Relaxed structures from a DFT study of SiFI3 adsorbed on Si-terminated tetragonal MoSi2(112)

They can include metastable forms and reference structures, such as a clean host or a free molecule. Learned potentials proposed many of the starting structures, and made any amorphous part.

A slab (FI3Mo24Si61), relaxed in rev-vdW-DF2 with the first 48 atoms held:
89
Lattice="12.8556 0 0 -3.222 9.6417 0 0 0 27.5" pbc="T T F"
Si 3.178 3.18 6
Si 9.606 3.18 6
Si -0.039 6.394 6
Si 6.389 6.394 6
Si 3.172 9.608 6
Si 9.6 9.608 6
Si 5.609 2.397 6.673
Si 12.036 2.397 6.673
Si 2.392 5.611 6.673
Si 8.82 5.611 6.673
Si -0.825 8.825 6.673
Si 5.603 8.825 6.673
Mo 1.581 1.583 7.321
Mo 8.009 1.583 7.321
Mo 4.793 4.797 7.321
Mo 11.22 4.797 7.321
Mo 1.576 8.011 7.321
Mo 8.004 8.011 7.321
Si 3.982 0.769 7.968
Si 10.41 0.769 7.968
Si 0.765 3.983 7.968
Si 7.193 3.983 7.968
Si 3.977 7.197 7.968
Si 10.404 7.197 7.968
Si 3.196 3.199 8.641
Si 9.624 3.199 8.641
Si -0.02 6.413 8.641
Si 6.407 6.413 8.641
Si 3.191 9.627 8.641
Si 9.619 9.627 8.641
Mo 5.597 2.385 9.289
Mo 12.024 2.385 9.289
Mo 2.38 5.599 9.289
Mo 8.808 5.599 9.289
Mo -0.836 8.813 9.289
Mo 5.591 8.813 9.289
Si 1.57 1.571 9.937
Si 7.997 1.571 9.937
Si 4.781 4.785 9.937
Si 11.209 4.785 9.937
Si 1.564 7.999 9.937
Si 7.992 7.999 9.937
Si 4 0.787 10.609
Si 10.428 0.787 10.609
Si 0.784 4.001 10.609
Si 7.212 4.001 10.609
Si 3.995 7.215 10.609
Si 10.423 7.215 10.609
Mo 3.191 3.19 11.268
Mo 9.616 3.189 11.263
Mo -0.029 6.405 11.263
Mo 6.4 6.402 11.262
Mo 3.184 9.617 11.262
Mo 9.61 9.616 11.26
Si 12.034 2.402 11.845
Si 2.388 5.625 11.827
Si 5.604 8.834 11.848
Si 5.611 2.398 11.854
Si 8.819 5.617 11.851
Si -0.824 8.829 11.86
Si 1.592 1.567 12.729
Si 8.018 1.571 12.733
Si 4.812 4.787 12.717
Si 11.229 4.784 12.731
Si 1.582 8 12.74
Si 8.014 7.998 12.732
Mo 4.025 0.805 13.165
Mo 10.453 0.808 13.172
Mo 0.805 4.022 13.16
Mo 7.234 4.022 13.17
Mo -2.409 7.236 13.17
Mo 4.02 7.234 13.167
Si 3.216 3.139 13.865
Si 9.647 3.151 13.861
Si 0.003 6.362 13.863
Si 6.433 6.363 13.861
Si 3.217 9.58 13.86
Si 9.649 9.579 13.856
Si -0.598 2.305 14.314
Si 5.807 2.309 14.334
Si 2.619 5.495 14.287
Si 9.031 5.518 14.33
Si 5.816 8.727 14.324
Si -0.617 8.727 14.358
I 2.184 1.486 17.077
I 2.471 5.502 17.431
F -0.244 3.646 17.787
Si 1.286 3.461 18.225
I 1.342 3.329 20.665

A slab (FI3Mo24Si61), relaxed in rev-vdW-DF2 with the first 48 atoms held:
89
Lattice="12.8556 0 0 -3.222 9.6417 0 0 0 27.5" pbc="T T F"
Si 3.178 3.18 6
Si 9.606 3.18 6
Si -0.039 6.394 6
Si 6.389 6.394 6
Si 3.172 9.608 6
Si 9.6 9.608 6
Si 5.609 2.397 6.673
Si 12.036 2.397 6.673
Si 2.392 5.611 6.673
Si 8.82 5.611 6.673
Si -0.825 8.825 6.673
Si 5.603 8.825 6.673
Mo 1.581 1.583 7.321
Mo 8.009 1.583 7.321
Mo 4.793 4.797 7.321
Mo 11.22 4.797 7.321
Mo 1.576 8.011 7.321
Mo 8.004 8.011 7.321
Si 3.982 0.769 7.968
Si 10.41 0.769 7.968
Si 0.765 3.983 7.968
Si 7.193 3.983 7.968
Si 3.977 7.197 7.968
Si 10.404 7.197 7.968
Si 3.196 3.199 8.641
Si 9.624 3.199 8.641
Si -0.02 6.413 8.641
Si 6.407 6.413 8.641
Si 3.191 9.627 8.641
Si 9.619 9.627 8.641
Mo 5.597 2.385 9.289
Mo 12.024 2.385 9.289
Mo 2.38 5.599 9.289
Mo 8.808 5.599 9.289
Mo -0.836 8.813 9.289
Mo 5.591 8.813 9.289
Si 1.57 1.571 9.937
Si 7.997 1.571 9.937
Si 4.781 4.785 9.937
Si 11.209 4.785 9.937
Si 1.564 7.999 9.937
Si 7.992 7.999 9.937
Si 4 0.787 10.609
Si 10.428 0.787 10.609
Si 0.784 4.001 10.609
Si 7.212 4.001 10.609
Si 3.995 7.215 10.609
Si 10.423 7.215 10.609
Mo 3.188 3.188 11.261
Mo 9.617 3.19 11.262
Mo -0.03 6.402 11.259
Mo 6.403 6.403 11.27
Mo 3.183 9.62 11.263
Mo 9.611 9.616 11.262
Si 12.039 2.405 11.848
Si 2.386 5.62 11.833
Si 5.601 8.84 11.824
Si 5.609 2.401 11.86
Si 8.822 5.613 11.854
Si -0.822 8.828 11.859
Si 1.591 1.568 12.731
Si 8.016 1.574 12.738
Si 4.803 4.782 12.728
Si 11.229 4.785 12.732
Si 1.58 7.998 12.742
Si 8.022 8 12.722
Mo 4.024 0.806 13.169
Mo 10.453 0.807 13.166
Mo 0.807 4.022 13.173
Mo 7.235 4.019 13.172
Mo -2.411 7.235 13.171
Mo 4.018 7.236 13.154
Si 3.225 3.146 13.855
Si 9.649 3.152 13.859
Si 0.001 6.372 13.854
Si 6.426 6.355 13.87
Si 3.214 9.577 13.864
Si 9.645 9.581 13.859
Si -0.618 2.307 14.325
Si 2.617 5.512 14.288
Si 9.021 5.523 14.337
Si 5.819 8.716 14.279
Si 5.808 2.304 14.355
Si -0.627 8.741 14.356
I 1.79 7.904 17.206
I 4.66 4.965 17.273
I 5.697 8.851 17.464
Si 3.965 7.179 18.069
F 3.908 7.145 19.669

A slab (FI3Mo24Si61), relaxed in rev-vdW-DF2 with the first 48 atoms held:
89
Lattice="12.8556 0 0 -3.222 9.6417 0 0 0 27.5" pbc="T T F"
Si 3.178 3.18 6
Si 9.606 3.18 6
Si -0.039 6.394 6
Si 6.389 6.394 6
Si 3.172 9.608 6
Si 9.6 9.608 6
Si 5.609 2.397 6.673
Si 12.036 2.397 6.673
Si 2.392 5.611 6.673
Si 8.82 5.611 6.673
Si -0.825 8.825 6.673
Si 5.603 8.825 6.673
Mo 1.581 1.583 7.321
Mo 8.009 1.583 7.321
Mo 4.793 4.797 7.321
Mo 11.22 4.797 7.321
Mo 1.576 8.011 7.321
Mo 8.004 8.011 7.321
Si 3.982 0.769 7.968
Si 10.41 0.769 7.968
Si 0.765 3.983 7.968
Si 7.193 3.983 7.968
Si 3.977 7.197 7.968
Si 10.404 7.197 7.968
Si 3.196 3.199 8.641
Si 9.624 3.199 8.641
Si -0.02 6.413 8.641
Si 6.407 6.413 8.641
Si 3.191 9.627 8.641
Si 9.619 9.627 8.641
Mo 5.597 2.385 9.289
Mo 12.024 2.385 9.289
Mo 2.38 5.599 9.289
Mo 8.808 5.599 9.289
Mo -0.836 8.813 9.289
Mo 5.591 8.813 9.289
Si 1.57 1.571 9.937
Si 7.997 1.571 9.937
Si 4.781 4.785 9.937
Si 11.209 4.785 9.937
Si 1.564 7.999 9.937
Si 7.992 7.999 9.937
Si 4 0.787 10.609
Si 10.428 0.787 10.609
Si 0.784 4.001 10.609
Si 7.212 4.001 10.609
Si 3.995 7.215 10.609
Si 10.423 7.215 10.609
Mo 3.188 3.189 11.262
Mo 9.615 3.191 11.26
Mo -0.027 6.404 11.261
Mo 6.4 6.403 11.263
Mo 3.183 9.618 11.262
Mo 9.613 9.618 11.265
Si 12.034 2.408 11.835
Si 2.393 5.619 11.85
Si 5.608 2.404 11.852
Si 8.821 5.615 11.86
Si -0.822 8.827 11.853
Si 5.603 8.83 11.851
Si 1.595 1.575 12.724
Si 8.016 1.574 12.731
Si 4.801 4.786 12.735
Si 11.227 4.79 12.738
Si 1.583 8.001 12.737
Si 8.013 8 12.733
Mo 4.022 0.808 13.168
Mo 10.449 0.809 13.158
Mo 0.808 4.022 13.165
Mo 7.234 4.022 13.169
Mo -2.408 7.233 13.161
Mo 4.019 7.236 13.169
Si 3.217 3.156 13.862
Si 9.644 3.16 13.855
Si 0.003 6.377 13.86
Si 6.432 6.376 13.86
Si 3.212 9.587 13.859
Si 9.637 9.581 13.864
Si -0.633 2.322 14.299
Si 5.795 2.322 14.333
Si 2.583 5.53 14.329
Si -0.657 8.763 14.334
Si 5.793 8.758 14.331
Si 8.997 5.542 14.356
I 8.733 8.259 17.281
F 1.253 1.106 17.388
I 11.184 2.584 17.629
Si -0.113 0.759 18.152
I 0.383 0.675 20.537

A slab (FI3Mo24Si61), relaxed in rev-vdW-DF2 with the first 48 atoms held:
89
Lattice="12.8556 0 0 -3.222 9.6417 0 0 0 27.5" pbc="T T F"
Si 3.178 3.18 6
Si 9.606 3.18 6
Si -0.039 6.394 6
Si 6.389 6.394 6
Si 3.172 9.608 6
Si 9.6 9.608 6
Si 5.609 2.397 6.673
Si 12.036 2.397 6.673
Si 2.392 5.611 6.673
Si 8.82 5.611 6.673
Si -0.825 8.825 6.673
Si 5.603 8.825 6.673
Mo 1.581 1.583 7.321
Mo 8.009 1.583 7.321
Mo 4.793 4.797 7.321
Mo 11.22 4.797 7.321
Mo 1.576 8.011 7.321
Mo 8.004 8.011 7.321
Si 3.982 0.769 7.968
Si 10.41 0.769 7.968
Si 0.765 3.983 7.968
Si 7.193 3.983 7.968
Si 3.977 7.197 7.968
Si 10.404 7.197 7.968
Si 3.196 3.199 8.641
Si 9.624 3.199 8.641
Si -0.02 6.413 8.641
Si 6.407 6.413 8.641
Si 3.191 9.627 8.641
Si 9.619 9.627 8.641
Mo 5.597 2.385 9.289
Mo 12.024 2.385 9.289
Mo 2.38 5.599 9.289
Mo 8.808 5.599 9.289
Mo -0.836 8.813 9.289
Mo 5.591 8.813 9.289
Si 1.57 1.571 9.937
Si 7.997 1.571 9.937
Si 4.781 4.785 9.937
Si 11.209 4.785 9.937
Si 1.564 7.999 9.937
Si 7.992 7.999 9.937
Si 4 0.787 10.609
Si 10.428 0.787 10.609
Si 0.784 4.001 10.609
Si 7.212 4.001 10.609
Si 3.995 7.215 10.609
Si 10.423 7.215 10.609
Mo 3.189 3.188 11.262
Mo 9.616 3.192 11.263
Mo -0.028 6.404 11.262
Mo 6.399 6.402 11.261
Mo 3.181 9.616 11.259
Mo 9.614 9.617 11.27
Si 12.034 2.412 11.824
Si 2.394 5.619 11.848
Si 5.597 8.834 11.833
Si 5.611 2.4 11.859
Si 8.821 5.614 11.86
Si -0.823 8.826 11.854
Si 1.6 1.572 12.721
Si 8.013 1.57 12.742
Si 4.803 4.782 12.731
Si 11.227 4.788 12.739
Si 1.585 7.999 12.732
Si 8.015 7.996 12.727
Mo 4.023 0.807 13.171
Mo 10.451 0.808 13.154
Mo 0.809 4.02 13.166
Mo 7.235 4.02 13.169
Mo -2.409 7.233 13.172
Mo 4.018 7.236 13.173
Si 9.647 3.149 13.864
Si 3.222 3.153 13.859
Si 0.005 6.366 13.859
Si 6.436 6.359 13.855
Si 3.212 9.585 13.855
Si 9.637 9.568 13.87
Si -0.602 2.287 14.279
Si 2.594 5.52 14.325
Si -0.623 8.736 14.337
Si 5.829 8.725 14.288
Si 5.807 2.312 14.356
Si 9.02 5.518 14.355
I 8.235 1.446 17.222
I 7.908 8.172 17.258
I -0.72 2.422 17.467
Si 10.42 0.733 18.07
F 10.371 0.69 19.67

A slab (FI3Mo24Si61), relaxed in rev-vdW-DF2 with the first 48 atoms held:
89
Lattice="12.8556 0 0 -3.222 9.6417 0 0 0 27.5" pbc="T T F"
Si 3.178 3.18 6
Si 9.606 3.18 6
Si -0.039 6.394 6
Si 6.389 6.394 6
Si 3.172 9.608 6
Si 9.6 9.608 6
Si 5.609 2.397 6.673
Si 12.036 2.397 6.673
Si 2.392 5.611 6.673
Si 8.82 5.611 6.673
Si -0.825 8.825 6.673
Si 5.603 8.825 6.673
Mo 1.581 1.583 7.321
Mo 8.009 1.583 7.321
Mo 4.793 4.797 7.321
Mo 11.22 4.797 7.321
Mo 1.576 8.011 7.321
Mo 8.004 8.011 7.321
Si 3.982 0.769 7.968
Si 10.41 0.769 7.968
Si 0.765 3.983 7.968
Si 7.193 3.983 7.968
Si 3.977 7.197 7.968
Si 10.404 7.197 7.968
Si 3.196 3.199 8.641
Si 9.624 3.199 8.641
Si -0.02 6.413 8.641
Si 6.407 6.413 8.641
Si 3.191 9.627 8.641
Si 9.619 9.627 8.641
Mo 5.597 2.385 9.289
Mo 12.024 2.385 9.289
Mo 2.38 5.599 9.289
Mo 8.808 5.599 9.289
Mo -0.836 8.813 9.289
Mo 5.591 8.813 9.289
Si 1.57 1.571 9.937
Si 7.997 1.571 9.937
Si 4.781 4.785 9.937
Si 11.209 4.785 9.937
Si 1.564 7.999 9.937
Si 7.992 7.999 9.937
Si 4 0.787 10.609
Si 10.428 0.787 10.609
Si 0.784 4.001 10.609
Si 7.212 4.001 10.609
Si 3.995 7.215 10.609
Si 10.423 7.215 10.609
Mo 3.189 3.188 11.262
Mo 9.617 3.191 11.262
Mo -0.028 6.403 11.263
Mo 6.399 6.404 11.261
Mo 3.183 9.617 11.262
Mo 9.614 9.616 11.263
Si 12.034 2.407 11.837
Si 5.61 2.401 11.859
Si 2.394 5.618 11.85
Si 8.819 5.617 11.853
Si -0.823 8.829 11.853
Si 5.601 8.832 11.852
Si 1.599 1.571 12.723
Si 8.016 1.573 12.736
Si 4.803 4.785 12.732
Si 11.232 4.787 12.729
Si 1.586 7.998 12.732
Si 8.012 7.997 12.726
Mo 4.024 0.807 13.17
Mo 10.452 0.806 13.158
Mo 0.81 4.021 13.165
Mo 7.234 4.023 13.159
Mo -2.408 7.234 13.17
Mo 4.018 7.236 13.17
Si 9.647 3.146 13.862
Si 3.223 3.153 13.86
Si 0.003 6.361 13.862
Si 6.433 6.365 13.861
Si 3.216 9.585 13.861
Si 9.637 9.569 13.857
Si -0.589 2.283 14.298
Si 2.595 5.522 14.328
Si 9.033 5.509 14.33
Si -0.607 8.726 14.334
Si 5.819 8.734 14.329
Si 5.809 2.317 14.351
I 8.356 2.324 17.271
F 10.945 4.359 17.326
I 12.292 1.377 17.624
Si 10.537 3.027 18.119
I 10.492 3.576 20.494

A slab (FI3Mo24Si61), relaxed in rev-vdW-DF2 with the first 48 atoms held:
89
Lattice="12.8556 0 0 -3.222 9.6417 0 0 0 27.5" pbc="T T F"
Si 3.178 3.18 6
Si 9.606 3.18 6
Si -0.039 6.394 6
Si 6.389 6.394 6
Si 3.172 9.608 6
Si 9.6 9.608 6
Si 5.609 2.397 6.673
Si 12.036 2.397 6.673
Si 2.392 5.611 6.673
Si 8.82 5.611 6.673
Si -0.825 8.825 6.673
Si 5.603 8.825 6.673
Mo 1.581 1.583 7.321
Mo 8.009 1.583 7.321
Mo 4.793 4.797 7.321
Mo 11.22 4.797 7.321
Mo 1.576 8.011 7.321
Mo 8.004 8.011 7.321
Si 3.982 0.769 7.968
Si 10.41 0.769 7.968
Si 0.765 3.983 7.968
Si 7.193 3.983 7.968
Si 3.977 7.197 7.968
Si 10.404 7.197 7.968
Si 3.196 3.199 8.641
Si 9.624 3.199 8.641
Si -0.02 6.413 8.641
Si 6.407 6.413 8.641
Si 3.191 9.627 8.641
Si 9.619 9.627 8.641
Mo 5.597 2.385 9.289
Mo 12.024 2.385 9.289
Mo 2.38 5.599 9.289
Mo 8.808 5.599 9.289
Mo -0.836 8.813 9.289
Mo 5.591 8.813 9.289
Si 1.57 1.571 9.937
Si 7.997 1.571 9.937
Si 4.781 4.785 9.937
Si 11.209 4.785 9.937
Si 1.564 7.999 9.937
Si 7.992 7.999 9.937
Si 4 0.787 10.609
Si 10.428 0.787 10.609
Si 0.784 4.001 10.609
Si 7.212 4.001 10.609
Si 3.995 7.215 10.609
Si 10.423 7.215 10.609
Mo 3.192 3.187 11.261
Mo 9.625 3.189 11.265
Mo -0.025 6.407 11.258
Mo 6.398 6.413 11.263
Mo 3.184 9.618 11.264
Mo 9.611 9.621 11.263
Si 5.607 2.403 11.838
Si 12.033 2.402 11.838
Si 2.393 5.618 11.842
Si 8.829 5.611 11.833
Si -0.823 8.83 11.844
Si 5.6 8.829 11.844
Si 1.584 1.58 12.743
Si 8.012 1.581 12.732
Si 4.801 4.781 12.74
Si 1.58 7.999 12.726
Si 8.014 7.999 12.725
Si 11.222 4.782 12.763
Mo 7.224 4.01 13.126
Mo 4.016 0.803 13.171
Mo 10.443 0.796 13.162
Mo 0.798 4.009 13.154
Mo 4.016 7.232 13.182
Mo 10.438 7.226 13.162
Si 3.217 3.146 13.861
Si 9.6 3.144 13.899
Si -0.013 6.36 13.858
Si 6.425 6.35 13.86
Si 3.191 9.594 13.854
Si 9.62 9.594 13.856
Si 2.538 5.531 14.303
Si -0.677 8.761 14.305
Si 5.771 8.768 14.309
Si -0.679 2.339 14.394
Si 5.802 2.332 14.394
Si 8.93 5.569 14.363
Si 8.976 2.76 16.771
I 5.914 2.416 16.983
I 11.978 2.465 16.985
I 8.923 5.499 17.081
F 8.959 2.345 18.344
